Relaxed structures: Cmcm InVO4(010) on P4/nbm BaAl2Te4(100)

3 cells of InVO4(010) on 2 of BaAl2Te4(100), with [001] along [001]; the film is strained by +1.5% and −1.0% in the plane and +0.5% along its normal. The learned potential PET-MAD placed the film on the substrate, for up to three pairs of terminations. DFT then relaxed up to 6 Å on each side of the interface, with the rest of the substrate held and the rest of the film rigid, and the same atoms of each slab alone.

The interface (20 Al, 10 Ba, 30 In, 120 O, 40 Te and 30 V atoms), relaxed in r2SCAN+rVV10:
250
Lattice="6.7176 0 0 0 17.0857 0 0 0 56" pbc="T T F"
Te 1.679 2.79 7.093
Te 5.042 5.761 7.092
Te 1.679 11.333 7.093
Te 5.042 14.304 7.092
Al 3.36 4.275 8.48
Al 6.717 4.273 8.453
Al 3.36 12.818 8.48
Al 6.717 12.816 8.453
Ba 6.716 0 8.702
Ba 6.716 8.543 8.702
Te 5.037 2.844 9.937
Te 1.68 5.702 9.937
Te 5.037 11.387 9.937
Te 1.68 14.245 9.937
Te 1.693 1.444 11.405
Te 5.026 7.101 11.402
Te 1.693 9.986 11.405
Te 5.026 15.644 11.402
Al 0 0 12.827
Al 3.359 0 12.827
Ba 0 4.271 12.827
Al 0 8.543 12.827
Al 3.359 8.543 12.827
Ba 0 12.814 12.827
Te 5.028 1.436 14.263
Te 1.69 7.107 14.263
Te 5.028 9.979 14.263
Te 1.69 15.65 14.263
Te 1.69 2.836 15.663
Te 5.028 5.707 15.663
Te 1.69 11.378 15.663
Te 5.028 14.25 15.663
Ba 0 0 17.099
Al 0 4.271 17.099
Al 3.359 4.271 17.099
Ba 0 8.543 17.099
Al 0 12.814 17.099
Al 3.359 12.814 17.099
Te 5.028 2.836 18.534
Te 1.69 5.707 18.534
Te 5.028 11.378 18.534
Te 1.69 14.25 18.534
Te 1.69 1.436 19.934
Te 5.028 7.107 19.934
Te 1.69 9.979 19.934
Te 5.028 15.65 19.934
Al 0 0 21.37
Al 3.359 0 21.37
Ba 0 4.271 21.37
Al 0 8.543 21.37
Al 3.359 8.543 21.37
Ba 0 12.814 21.37
Te 5.064 1.427 22.8
Te 1.671 7.125 22.816
Te 5 9.996 22.779
Te 1.694 15.66 22.817
Te 1.564 11.281 24.1
Te 5.044 14.331 24.076
Te 2.001 3.089 24.227
Te 5.26 5.304 24.647
Al 3.287 12.838 25.277
Al 6.644 12.811 25.512
Ba 6.38 8.484 25.672
Ba 0.203 0.122 25.759
Al 0.778 4.672 25.786
Al 3.75 3.87 26.333
Te 2.361 6.471 26.929
Te 4.829 11.54 26.928
Te 3.741 1.29 26.954
Te 1.707 13.972 27.011
O 0.487 3.846 27.345
O 5.378 15.579 27.501
O 0.947 9.51 27.715
O 4.625 4.168 27.92
O 5.222 8.478 28.158
O 0.858 16.887 28.252
V 6.131 4.021 28.632
V 6.384 15.638 28.772
V 6.496 9.491 28.853
O 6.405 5.564 29.44
O 6.463 13.959 29.51
O 6.29 2.537 29.554
O 6.448 11.133 29.598
In 4.504 1.195 29.724
In 4.788 12.583 29.747
In 1.274 1.142 29.796
In 1.54 6.772 29.776
In 4.841 7.061 29.79
In 1.382 12.581 29.782
O 3.051 11.206 29.923
O 3.102 13.935 29.949
O 2.854 2.607 29.98
O 3.24 5.518 30.048
O 3.099 8.265 30.03
O 5.745 16.609 29.994
O 0.156 8.338 30.066
O 2.915 16.882 30.13
V 3.05 4.04 31.004
V 3.068 9.759 30.972
V 3.019 15.374 31.01
O 0.948 1.173 31.846
O 4.945 1.217 31.928
O 4.425 3.918 31.919
O 1.674 4.106 31.925
O 1.13 6.779 31.95
O 5.112 6.842 31.857
O 1.732 9.763 31.941
O 4.449 9.752 31.894
O 1.057 12.552 31.895
O 5.06 12.553 31.863
O 1.63 15.306 31.918
O 4.36 15.364 31.973
V 6.321 1.16 32.839
V 6.457 6.845 32.846
V 6.406 12.549 32.841
O 6.379 2.625 33.835
O 6.411 5.381 33.833
O 6.379 8.32 33.835
O 6.411 11.076 33.833
O 6.379 14.015 33.835
O 6.411 16.772 33.833
In 1.357 4.004 34.027
In 4.717 4.002 34.025
In 1.357 9.7 34.027
In 4.717 9.697 34.025
In 1.357 15.395 34.027
In 4.717 15.393 34.025
O 3.019 2.625 34.219
O 3.053 5.379 34.221
O 3.019 8.32 34.219
O 3.053 11.074 34.221
O 3.019 14.015 34.219
O 3.053 16.77 34.221
V 3.035 1.155 35.204
V 3.035 6.85 35.204
V 3.035 12.545 35.204
O 5.042 3.946 36.131
O 1.031 4.056 36.132
O 5.042 9.641 36.131
O 1.031 9.751 36.132
O 5.042 15.337 36.131
O 1.031 15.446 36.132
O 1.682 1.097 36.166
O 4.389 1.215 36.164
O 1.682 6.792 36.166
O 4.389 6.91 36.164
O 1.682 12.487 36.166
O 4.389 12.605 36.164
V 6.394 4.004 37.093
V 6.394 9.699 37.093
V 6.394 15.394 37.093
O 6.411 2.534 38.078
O 6.379 5.472 38.08
O 6.411 8.229 38.078
O 6.379 11.168 38.08
O 6.411 13.924 38.078
O 6.379 16.863 38.08
In 1.357 1.157 38.272
In 4.717 1.154 38.27
In 4.717 6.85 38.27
In 1.357 6.852 38.272
In 1.357 12.547 38.272
In 4.717 12.545 38.27
O 3.053 2.531 38.465
O 3.019 5.473 38.463
O 3.053 8.227 38.465
O 3.019 11.168 38.463
O 3.053 13.922 38.465
O 3.019 16.863 38.463
V 3.035 4.003 39.448
V 3.035 9.698 39.448
V 3.035 15.393 39.448
O 5.042 1.099 40.376
O 1.031 1.208 40.377
O 1.682 3.944 40.41
O 4.389 4.062 40.409
O 5.042 6.794 40.376
O 1.031 6.903 40.377
O 1.682 9.64 40.41
O 4.389 9.757 40.409
O 5.042 12.489 40.376
O 1.031 12.599 40.377
O 1.682 15.335 40.41
O 4.389 15.453 40.409
V 6.394 1.156 41.337
V 6.394 6.851 41.337
V 6.394 12.546 41.337
O 6.379 2.625 42.325
O 6.411 5.381 42.323
O 6.379 8.32 42.325
O 6.411 11.076 42.323
O 6.379 14.015 42.325
O 6.411 16.772 42.323
In 1.357 4.004 42.516
In 4.717 4.002 42.514
In 1.357 9.7 42.516
In 4.717 9.697 42.514
In 1.357 15.395 42.516
In 4.717 15.393 42.514
O 3.019 2.625 42.708
O 3.053 5.379 42.71
O 3.019 8.32 42.708
O 3.053 11.074 42.71
O 3.019 14.015 42.708
O 3.053 16.77 42.71
V 3.036 1.155 43.664
V 3.036 6.851 43.664
V 3.036 12.546 43.664
O 1.641 1.146 44.559
O 4.432 1.167 44.559
O 1.641 6.841 44.559
O 4.432 6.862 44.559
O 1.641 12.537 44.559
O 4.432 12.558 44.559
O 1.018 4.001 44.667
O 5.056 4.006 44.666
O 1.018 9.696 44.667
O 5.056 9.701 44.666
O 1.018 15.391 44.667
O 5.056 15.396 44.666
V 6.395 4 45.644
V 6.395 9.695 45.644
V 6.395 15.39 45.644
O 6.393 2.479 46.608
O 6.395 5.517 46.611
O 6.393 8.175 46.608
O 6.395 11.213 46.611
O 6.393 13.87 46.608
O 6.395 16.908 46.611
In 4.672 1.149 46.662
In 1.398 1.152 46.661
In 1.398 6.847 46.661
In 4.672 6.844 46.662
In 1.398 12.542 46.661
In 4.672 12.539 46.662
O 3.034 5.538 46.944
O 3.034 11.234 46.944
O 3.034 16.929 46.944
O 3.036 2.452 46.962
O 3.036 8.147 46.962
O 3.036 13.843 46.962
V 3.026 4.001 47.995
V 3.026 9.697 47.995
V 3.026 15.392 47.995
O 1.671 4.004 48.868
O 4.355 4.01 48.905
O 1.671 9.699 48.868
O 4.355 9.705 48.905
O 1.671 15.394 48.868
O 4.355 15.4 48.905

The strained slab of Cmcm InVO4(010) alone (30 In, 120 O and 30 V atoms), relaxed in r2SCAN+rVV10:
180
Lattice="6.7176 0 0 0 17.0857 0 0 0 34.56" pbc="T T F"
O 0.767 3.909 6.59
O 0.857 9.428 6.741
O 5.245 15.625 6.679
O 4.859 4.094 6.984
O 5.041 8.543 7.342
O 1.038 16.531 7.342
V 6.312 4.006 7.671
V 6.423 9.444 7.84
V 6.358 15.643 7.815
O 6.301 11.22 8.466
O 6.481 13.883 8.478
O 6.327 2.349 8.6
O 6.486 5.675 8.571
In 1.213 0.996 8.782
In 4.84 6.986 8.771
In 1.302 12.497 8.927
In 4.763 12.603 8.926
O 2.898 2.507 9.004
O 3.129 5.513 9.018
O 3.034 11.21 8.955
O 3.033 13.892 8.952
In 4.606 1.266 9.132
In 1.447 6.785 9.14
O 5.859 16.703 9.101
O 3.062 8.199 9.19
O 0.172 8.416 9.159
O 3.005 16.906 9.198
V 3.027 4.007 9.977
V 3.063 9.736 10.03
V 3.007 15.365 10.029
O 0.908 1.151 10.907
O 5.154 6.838 10.899
O 4.371 3.932 10.954
O 1.691 4.069 10.962
O 1.746 9.795 11.029
O 4.428 9.764 10.976
O 1.041 12.542 11.013
O 5.021 12.548 11.012
O 1.642 15.329 10.978
O 4.327 15.3 11.026
O 4.854 1.191 11.225
O 1.207 6.81 11.234
V 6.342 1.153 11.956
V 6.433 6.846 11.955
V 6.389 12.543 11.956
O 6.372 2.621 12.923
O 6.404 5.378 12.922
O 6.372 8.316 12.923
O 6.404 11.073 12.922
O 6.372 14.012 12.923
O 6.404 16.768 12.922
In 1.35 4.001 13.115
In 4.71 3.998 13.113
In 1.35 9.696 13.115
In 4.71 9.694 13.113
In 1.35 15.391 13.115
In 4.71 15.389 13.113
O 3.013 2.621 13.307
O 3.047 5.375 13.309
O 3.013 8.317 13.307
O 3.047 11.071 13.309
O 3.013 14.012 13.307
O 3.047 16.766 13.309
V 3.028 1.151 14.292
V 3.028 6.847 14.292
V 3.028 12.542 14.292
O 5.035 3.943 15.219
O 1.025 4.052 15.221
O 5.035 9.638 15.219
O 1.025 9.747 15.221
O 5.035 15.333 15.219
O 1.025 15.443 15.221
O 1.675 1.093 15.254
O 4.382 1.211 15.252
O 1.675 6.788 15.254
O 4.382 6.906 15.252
O 1.675 12.484 15.254
O 4.382 12.601 15.252
V 6.388 4 16.181
V 6.388 9.695 16.181
V 6.388 15.39 16.181
O 6.404 2.53 17.166
O 6.372 5.469 17.168
O 6.404 8.225 17.166
O 6.372 11.164 17.168
O 6.404 13.92 17.166
O 6.372 16.859 17.168
In 1.35 1.153 17.36
In 4.71 1.151 17.358
In 1.35 6.848 17.36
In 4.71 6.846 17.358
In 1.35 12.544 17.36
In 4.71 12.541 17.358
O 3.047 2.528 17.553
O 3.013 5.469 17.551
O 3.047 8.223 17.553
O 3.013 11.164 17.551
O 3.047 13.918 17.553
O 3.013 16.86 17.551
V 3.028 3.999 18.537
V 3.028 9.694 18.537
V 3.028 15.389 18.537
O 5.035 1.095 19.464
O 1.025 1.204 19.465
O 1.675 3.941 19.498
O 4.382 4.059 19.497
O 5.035 6.79 19.464
O 1.025 6.9 19.465
O 1.675 9.636 19.498
O 4.382 9.754 19.497
O 5.035 12.486 19.464
O 1.025 12.595 19.465
O 1.675 15.331 19.498
O 4.382 15.449 19.497
V 6.388 1.152 20.426
V 6.388 6.848 20.426
V 6.388 12.543 20.426
O 6.372 2.621 21.413
O 6.404 5.378 21.411
O 6.372 8.316 21.413
O 6.404 11.073 21.411
O 6.372 14.012 21.413
O 6.404 16.768 21.411
In 1.35 4.001 21.604
In 4.71 3.998 21.603
In 1.35 9.696 21.604
In 4.71 9.694 21.603
In 1.35 15.391 21.604
In 4.71 15.389 21.603
O 3.013 2.621 21.796
O 3.047 5.375 21.798
O 3.013 8.317 21.796
O 3.047 11.071 21.798
O 3.013 14.012 21.796
O 3.047 16.766 21.798
V 3.03 1.152 22.752
V 3.03 6.847 22.752
V 3.03 12.542 22.752
O 1.634 1.143 23.647
O 4.425 1.163 23.648
O 1.634 6.838 23.647
O 4.425 6.859 23.648
O 1.634 12.533 23.647
O 4.425 12.554 23.648
O 1.011 3.997 23.755
O 5.049 4.002 23.755
O 1.011 9.692 23.755
O 5.049 9.697 23.755
O 1.011 15.388 23.755
O 5.049 15.393 23.755
V 6.388 3.996 24.732
V 6.388 9.692 24.732
V 6.388 15.387 24.732
In 1.391 1.148 25.749
O 6.386 2.476 25.696
O 6.388 5.514 25.699
In 1.391 6.843 25.749
O 6.386 8.171 25.696
O 6.388 11.209 25.699
In 1.391 12.539 25.749
O 6.386 13.866 25.696
O 6.388 16.904 25.699
In 4.665 1.145 25.75
In 4.665 6.841 25.75
In 4.665 12.536 25.75
O 3.027 5.535 26.032
O 3.027 11.23 26.032
O 3.027 16.925 26.032
O 3.029 2.449 26.05
O 3.029 8.144 26.05
O 3.029 13.839 26.05
V 3.019 3.998 27.083
V 3.019 9.693 27.083
V 3.019 15.388 27.083
O 1.665 4 27.957
O 4.349 4.006 27.993
O 1.665 9.695 27.957
O 4.349 9.702 27.993
O 1.665 15.391 27.957
O 4.349 15.397 27.993
